Relaxed structures from a DFT study of interstitial C at the coherent interface of C54 TiSi2(001) with O-terminated α-quartz SiO2(0001)

They can include metastable forms and reference structures, such as a clean host or a free molecule. Learned potentials proposed many of the starting structures, and made any amorphous part.

A slab (CO36Si53Ti19, net moment 0.3 μB), relaxed in r2SCAN with the first 18 atoms held:
109
Lattice="7.1153 4.1324 0 -7.1577 4.1324 0 0 0 37.04" pbc="T T F"
Si -4.676 4.954 15.169
Si 0.068 4.98 15.175
Si 4.831 4.99 15.181
O -5.15 3.595 15.866
O -0.385 3.609 15.864
O 4.371 3.619 15.863
O 2.377 1.972 16.343
O -2.396 1.996 16.363
O -0.05 6.122 16.351
Ti -0.74 3.095 17.642
Ti 4.021 3.1 17.641
Ti 1.616 7.224 17.646
Si -3.191 1.908 17.869
Si 1.578 1.91 17.852
Si -0.834 6.043 17.862
Si -0.539 0.388 18.054
Si -2.941 4.523 18.057
Si 1.821 4.516 18.051
O -0.459 1.627 6.486
O -2.864 5.768 6.491
O 1.908 5.77 6.487
O -0.681 2.888 7.469
O 4.079 2.896 7.476
O 1.686 7.029 7.473
Si -0.055 1.504 8.046
Si -2.457 5.641 8.05
Si 2.308 5.642 8.047
O 1.452 1.465 8.557
O -0.947 5.594 8.556
O 3.814 5.597 8.563
O -0.906 0.633 9.106
O -3.308 4.774 9.113
O 1.453 4.772 9.105
Si -4.786 4.985 9.725
Si -0.024 4.981 9.72
Si 4.735 4.978 9.726
O -5.323 3.572 10.292
O -0.554 3.565 10.285
O 4.198 3.567 10.294
O -2.348 1.848 10.998
O 2.394 1.857 10.996
O 0.001 5.983 10.993
Si -1.418 3.038 11.551
Si 3.328 3.042 11.558
Si 0.926 7.174 11.555
O 0.027 0.054 12.186
O -2.357 4.189 12.173
O 2.397 4.194 12.188
O -0.422 2.546 12.726
O 4.317 2.539 12.733
O 1.922 6.68 12.729
Si 0.103 1.162 13.361
Si -2.299 5.29 13.355
Si 2.457 5.301 13.365
O 1.61 1.321 13.903
O -0.797 5.473 13.904
O 3.959 5.484 13.915
O -3.164 4.827 14.639
O 1.584 4.858 14.649
O -0.771 0.734 14.65
Ti -4.344 5.246 20.007
Ti 0.414 5.241 20.004
Ti 5.172 5.245 20.008
Si -4.337 2.51 20.059
Si 0.424 2.504 20.055
Si -1.961 3.819 20.088
Si 2.795 3.817 20.088
Si -1.978 6.644 20.059
Si 0.395 7.95 20.083
Ti 0.435 1.105 22.2
Si -1.915 2.491 22.198
Si 2.838 2.492 22.207
Si 0.396 3.843 22.178
Si -4.376 3.852 22.183
Si 5.135 3.857 22.175
Ti -1.966 5.243 22.205
Ti 2.792 5.246 22.204
Si 0.449 6.62 22.191
Si -0.79 1.765 24.325
Ti -3.149 3.178 24.328
Ti 1.605 3.159 24.349
Si -5.503 4.554 24.337
Si -0.733 4.568 24.313
Si 4.006 4.57 24.328
Si -3.205 5.892 24.336
Si 1.555 5.918 24.338
Ti -0.795 7.294 24.299
Si -0.744 0.431 26.402
Ti -0.793 3.202 26.436
Ti 3.984 3.157 26.449
Si -0.81 5.91 26.439
Si 1.595 1.756 26.506
Si -3.127 4.568 26.506
Si 1.646 4.572 26.464
Si 3.952 5.936 26.474
Ti 1.607 7.301 26.551
Si 0.35 2.461 28.494
Si 2.818 3.92 28.534
Si -1.821 6.607 28.536
Ti -1.896 1.11 28.556
Si -1.928 4.066 28.638
Ti 0.498 5.326 28.589
Ti -4.485 5.113 28.678
C 1.448 7.307 28.7
Si 2.979 6.342 28.845
Si -0.056 7.822 29.672
Si 1.698 3.089 30.363
Si -2.662 2.875 30.531
Ti -0.356 1.771 30.758

A slab (CO36Si53Ti19, net moment 1 μB), relaxed in r2SCAN with the first 18 atoms held:
109
Lattice="7.1153 4.1324 0 -7.1577 4.1324 0 0 0 37.04" pbc="T T F"
Si -4.676 4.954 15.169
Si 0.068 4.98 15.175
Si 4.831 4.99 15.181
O -5.15 3.595 15.866
O -0.385 3.609 15.864
O 4.371 3.619 15.863
O 2.377 1.972 16.343
O -2.396 1.996 16.363
O -0.05 6.122 16.351
Ti -0.74 3.095 17.642
Ti 4.021 3.1 17.641
Ti 1.616 7.224 17.646
Si -3.191 1.908 17.869
Si 1.578 1.91 17.852
Si -0.834 6.043 17.862
Si -0.539 0.388 18.054
Si -2.941 4.523 18.057
Si 1.821 4.516 18.051
O -0.459 1.627 6.486
O -2.864 5.769 6.492
O 1.909 5.77 6.487
O -0.681 2.889 7.47
O 4.079 2.897 7.478
O 1.687 7.03 7.473
Si -0.055 1.504 8.046
Si 2.308 5.642 8.048
Si -2.457 5.641 8.051
O 1.453 1.466 8.558
O -0.947 5.594 8.557
O 3.814 5.597 8.564
O -0.905 0.633 9.107
O -3.308 4.774 9.113
O 1.453 4.773 9.105
Si -4.786 4.985 9.726
Si -0.023 4.981 9.721
Si 4.736 4.978 9.726
O -5.323 3.573 10.293
O -0.554 3.565 10.285
O 4.199 3.567 10.295
O -2.348 1.848 10.998
O 2.395 1.858 10.996
O 0.001 5.983 10.994
Si -1.418 3.039 11.551
Si 3.328 3.042 11.558
Si 0.926 7.174 11.555
O 0.027 0.054 12.186
O -2.357 4.19 12.173
O 2.397 4.195 12.187
O -0.422 2.546 12.727
O 4.317 2.539 12.734
O 1.922 6.68 12.73
Si 0.103 1.163 13.361
Si -2.299 5.29 13.355
Si 2.457 5.302 13.365
O 1.61 1.321 13.903
O -0.797 5.473 13.904
O 3.959 5.485 13.914
O -3.164 4.827 14.639
O 1.584 4.858 14.649
O -0.771 0.734 14.651
Ti -4.345 5.245 20.006
Ti 0.413 5.244 20.006
Ti 5.174 5.242 20.006
Si 0.426 2.509 20.054
Si -1.962 3.816 20.083
Si 2.797 3.823 20.09
Si -1.977 6.646 20.059
Si 2.777 6.636 20.063
Si 0.394 7.946 20.086
Ti 0.442 1.106 22.196
Si -1.906 2.489 22.189
Si 2.833 2.498 22.199
Si 0.388 3.846 22.176
Si -4.375 3.851 22.178
Si 5.143 3.853 22.186
Ti -1.971 5.245 22.194
Ti 2.794 5.242 22.215
Si 0.447 6.62 22.208
Si -0.808 1.728 24.3
Ti -3.149 3.172 24.305
Ti 1.603 3.168 24.342
Si -5.5 4.557 24.335
Si -0.739 4.601 24.301
Si -3.196 5.938 24.319
Ti -0.792 7.296 24.342
Si 4.016 4.559 24.352
Si 1.564 5.912 24.361
Ti -0.729 3.168 26.34
Si -3.193 4.602 26.389
Si -0.683 0.413 26.487
Si 1.638 1.77 26.492
Ti 3.988 3.176 26.519
Si 1.633 4.576 26.521
Si -0.831 5.916 26.503
Si 3.9 5.923 26.455
Ti 1.593 7.307 26.517
Si -1.972 3.778 28.256
Si 0.36 2.46 28.447
Ti -1.927 1.204 28.558
Si 2.836 4.06 28.692
Ti 0.297 5.185 28.669
Ti -4.253 5.263 28.696
Si 2.788 6.618 28.733
Si -1.895 6.742 28.753
Si 0.384 7.925 28.755
C -2.116 5.059 29.562
Si 1.572 3.081 30.369
Ti -0.241 1.346 30.536
Si -2.664 3.355 30.467
